Relaxed structures: Pnma NiGe(101) on R3m InSe(0001)

2 cells of NiGe(101) on 4 of InSe(0001), with [010] along [10-10]; the film is strained by +2.5% and +1.7% in the plane and −1.3% along its normal. The learned potential PET-MAD placed the film on the substrate, for up to three pairs of terminations. DFT then relaxed up to 6 Å on each side of the interface, with the rest of the substrate held and the rest of the film rigid, and the same atoms of each slab alone.

The interface (24 Ge, 24 In, 24 Ni and 24 Se atoms), relaxed in r2SCAN+rVV10:
96
Lattice="0 6.9663 0 -8.044 0 0 0 0 48" pbc="T T F"
Se -8.039 0.006 6.793
Se -4.017 0.006 6.793
Se -6.028 3.489 6.793
Se -2.006 3.489 6.793
In -8.039 2.328 8.066
In -4.017 2.328 8.066
In -6.028 5.812 8.066
In -2.006 5.812 8.066
In -4.022 2.322 10.861
In 0 2.322 10.861
In -6.033 5.805 10.861
In -2.011 5.805 10.861
Se -4.022 0 12.132
Se 0 0 12.132
Se -6.033 3.483 12.132
Se -2.011 3.483 12.132
Se -4.022 2.322 15.236
Se 0 2.322 15.236
Se -6.033 5.805 15.236
Se -2.011 5.805 15.236
In -6.033 1.161 16.506
In -2.011 1.161 16.506
In -4.022 4.644 16.506
In 0 4.644 16.506
In -6.033 1.161 19.294
In -2.011 1.161 19.294
In -4.022 4.644 19.294
In 0 4.644 19.294
Se -4.022 2.322 20.564
Se 0 2.322 20.564
Se -6.033 5.805 20.564
Se -2.011 5.805 20.564
Se -6.033 1.161 23.669
Se -2.011 1.161 23.669
Se -4.022 4.644 23.669
Se 0 4.644 23.669
In -8.039 0.003 24.904
In -2.014 3.498 24.934
In -4.032 0.007 24.951
In -6.023 3.473 24.955
In -0.063 0.013 27.675
In -1.928 3.438 27.745
In -5.611 3.551 27.747
In -4.307 6.633 27.747
Se -2.225 1.011 28.842
Se -7.785 4.592 28.889
Se -6.186 1.172 29.071
Se -3.641 4.449 29.57
Ni -7.249 1.066 31.29
Ni -3.283 2.885 31.321
Ni -7.351 4.531 31.275
Ni -3.278 6.134 31.269
Ge -0.918 2.752 31.384
Ge -0.915 6.315 31.377
Ge -5.69 6.237 31.845
Ge -5.686 2.822 31.892
Ge -3.626 1.02 32.667
Ge -3.605 4.528 32.882
Ge -0.3 1.041 33.441
Ge -0.348 4.524 33.423
Ni -5.993 1.029 33.557
Ni -2.013 2.741 33.568
Ni -6.023 4.54 33.592
Ni -2.017 6.296 33.56
Ni -3.68 1.036 35.02
Ni -7.74 2.789 35.018
Ni -7.741 6.257 35.016
Ge -5.373 2.768 35.123
Ni -3.696 4.524 35.144
Ge -5.372 6.28 35.135
Ge -2.116 2.769 35.849
Ge -2.11 6.276 35.846
Ge -8.009 1.039 36.625
Ge -8.009 4.522 36.625
Ge -4.744 1.04 37.351
Ni -2.385 1.04 37.43
Ni -6.435 2.782 37.364
Ge -4.744 4.523 37.351
Ni -2.385 4.523 37.43
Ni -6.435 6.266 37.364
Ni -0.151 1.04 38.908
Ni -4.192 2.783 38.898
Ni -0.151 4.523 38.908
Ni -4.192 6.266 38.898
Ge -1.793 2.781 39.025
Ge -1.793 6.264 39.025
Ge -6.574 2.783 39.677
Ge -6.574 6.266 39.677
Ge -4.48 1.041 40.686
Ge -4.48 4.524 40.686
Ni -6.845 1.042 41.121
Ni -2.811 2.783 41.092
Ni -6.845 4.525 41.121
Ni -2.811 6.266 41.092
Ge -1.165 1.042 41.246
Ge -1.165 4.526 41.246

The strained slab of Pnma NiGe(101) alone (24 Ge and 24 Ni atoms), relaxed in r2SCAN+rVV10:
48
Lattice="0 6.9663 0 -8.044 0 0 0 0 23.04" pbc="T T F"
Ge -1.015 2.786 6.514
Ge -1.015 6.269 6.514
Ni -3.364 2.786 6.639
Ni -3.364 6.269 6.639
Ni -7.417 1.045 6.657
Ni -7.417 4.527 6.657
Ge -5.747 2.786 7.109
Ge -5.747 6.269 7.108
Ge -3.669 1.045 8.065
Ge -3.669 4.528 8.065
Ge -0.38 1.044 8.74
Ge -0.379 4.528 8.74
Ni -6.052 1.045 8.863
Ni -2.024 2.786 8.853
Ni -6.052 4.528 8.863
Ni -2.024 6.269 8.853
Ni -7.77 2.786 10.318
Ni -7.77 6.269 10.318
Ni -3.713 1.045 10.382
Ge -5.401 2.786 10.419
Ni -3.713 4.528 10.382
Ge -5.401 6.27 10.419
Ge -2.152 2.786 11.133
Ge -2.152 6.27 11.133
Ge -8.033 1.044 11.917
Ge -8.033 4.527 11.917
Ge -4.769 1.045 12.642
Ge -4.769 4.528 12.642
Ni -2.41 1.045 12.721
Ni -6.46 2.788 12.655
Ni -2.41 4.528 12.721
Ni -6.46 6.271 12.655
Ni -0.176 1.045 14.2
Ni -4.217 2.788 14.189
Ni -0.176 4.528 14.2
Ni -4.217 6.271 14.189
Ge -1.817 2.786 14.316
Ge -1.817 6.269 14.316
Ge -6.599 2.788 14.969
Ge -6.599 6.271 14.969
Ge -4.505 1.046 15.978
Ge -4.505 4.529 15.978
Ni -6.87 1.047 16.413
Ni -2.836 2.788 16.384
Ni -6.87 4.53 16.413
Ni -2.836 6.271 16.384
Ge -1.19 1.048 16.538
Ge -1.19 4.531 16.538

The interface (24 Ge, 24 In, 24 Ni and 24 Se atoms), relaxed in r2SCAN+rVV10:
96
Lattice="0 6.9663 0 -8.044 0 0 0 0 50.4" pbc="T T F"
Se -8.039 0.006 7.633
Se -4.017 0.006 7.633
Se -6.028 3.489 7.633
Se -2.006 3.489 7.633
In -8.039 2.328 8.907
In -4.017 2.328 8.907
In -6.028 5.812 8.907
In -2.006 5.812 8.907
In -4.022 2.322 11.702
In 0 2.322 11.702
In -6.033 5.805 11.702
In -2.011 5.805 11.702
Se -4.022 0 12.973
Se 0 0 12.973
Se -6.033 3.483 12.973
Se -2.011 3.483 12.973
Se -4.022 2.322 16.077
Se 0 2.322 16.077
Se -6.033 5.805 16.077
Se -2.011 5.805 16.077
In -6.033 1.161 17.346
In -2.011 1.161 17.346
In -4.022 4.644 17.346
In 0 4.644 17.346
In -6.033 1.161 20.134
In -2.011 1.161 20.134
In -4.022 4.644 20.134
In 0 4.644 20.134
Se -4.022 2.322 21.405
Se 0 2.322 21.405
Se -6.033 5.805 21.405
Se -2.011 5.805 21.405
Se -6.033 1.161 24.509
Se -2.011 1.161 24.509
Se -4.022 4.644 24.509
Se 0 4.644 24.509
In -4.013 6.965 25.747
In -6.036 3.5 25.761
In -2.007 3.485 25.783
In -0.006 6.959 25.757
In -6.029 3.593 28.532
In -3.931 6.95 28.5
In -0.026 6.928 28.524
In -1.972 3.508 28.578
Se -5.996 1.18 29.608
Se -1.977 1.171 29.83
Se -3.993 4.673 29.84
Se -8.029 4.672 29.914
Ge -5.741 2.714 32.402
Ge -6.112 0.05 32.623
Ge -2.041 2.128 32.945
Ge -2.492 5.711 33.056
Ni -3.917 0.701 33.218
Ni -3.759 3.634 33.168
Ni -7.811 1.976 33.288
Ni -0.029 5.843 33.371
Ge -7.29 3.948 34.612
Ni -1.579 3.996 34.572
Ni -1.644 0.443 34.651
Ni -5.639 5.712 34.684
Ni -5.61 2.145 34.755
Ge -7.347 0.446 34.956
Ge -4.053 3.928 35.388
Ge -3.99 0.426 35.458
Ge -1.878 2.237 36.228
Ge -1.869 5.652 36.256
Ge -6.642 2.203 36.949
Ge -6.64 5.639 36.929
Ni -4.27 2.194 37.035
Ni -0.277 3.922 37.011
Ni -4.275 5.642 37.033
Ni -0.319 0.449 37.06
Ni -6.017 0.438 38.501
Ni -6.017 3.921 38.501
Ge -3.647 0.436 38.624
Ni -1.97 2.179 38.583
Ge -3.647 3.919 38.624
Ni -1.97 5.662 38.583
Ge -0.393 0.438 39.327
Ge -0.393 3.921 39.327
Ge -6.284 2.18 40.123
Ge -6.284 5.663 40.123
Ni -4.712 0.439 40.799
Ge -3.017 2.179 40.842
Ni -4.712 3.922 40.799
Ge -3.017 5.662 40.842
Ni -0.624 2.18 40.956
Ni -0.624 5.663 40.956
Ni -2.318 0.438 42.212
Ni -2.318 3.921 42.212
Ni -6.279 2.177 42.404
Ni -6.279 5.661 42.404
Ge -7.978 0.436 42.501
Ge -7.978 3.92 42.501
Ge -4.599 0.435 43.12
Ge -4.599 3.919 43.12

The strained slab of Pnma NiGe(101) alone (24 Ge and 24 Ni atoms), relaxed in r2SCAN+rVV10:
48
Lattice="0 6.9663 0 -8.044 0 0 0 0 24" pbc="T T F"
Ge -5.68 2.267 6.663
Ge -5.778 5.75 6.655
Ge -2.43 2.267 7.248
Ge -2.31 5.751 7.241
Ni -4.074 0.422 7.398
Ni -4.074 4.112 7.399
Ni -8.038 2.267 7.562
Ni -8.016 5.751 7.574
Ni -1.669 0.544 8.826
Ni -1.669 3.99 8.826
Ge -7.338 0.536 8.934
Ge -7.338 3.999 8.934
Ni -5.633 2.268 8.988
Ni -5.647 5.75 8.995
Ge -4.035 0.524 9.665
Ge -4.034 4.01 9.665
Ge -1.901 2.267 10.47
Ge -1.899 5.75 10.456
Ni -0.327 0.524 11.239
Ge -6.694 2.268 11.161
Ni -0.327 4.011 11.239
Ge -6.693 5.751 11.159
Ni -4.319 2.267 11.267
Ni -4.317 5.75 11.268
Ni -6.083 0.526 12.721
Ni -6.083 4.009 12.721
Ge -3.713 0.524 12.844
Ni -2.035 2.268 12.802
Ge -3.713 4.008 12.844
Ni -2.035 5.751 12.802
Ge -0.459 0.526 13.546
Ge -0.459 4.009 13.546
Ge -6.35 2.268 14.343
Ge -6.35 5.751 14.343
Ni -4.778 0.527 15.018
Ni -4.778 4.011 15.018
Ge -3.083 2.268 15.062
Ge -3.083 5.751 15.062
Ni -0.69 2.268 15.175
Ni -0.69 5.751 15.175
Ni -2.384 0.526 16.431
Ni -2.384 4.009 16.431
Ni -6.344 2.266 16.624
Ni -6.344 5.749 16.624
Ge 0 0.525 16.72
Ge 0 4.008 16.72
Ge -4.665 0.524 17.339
Ge -4.665 4.007 17.339
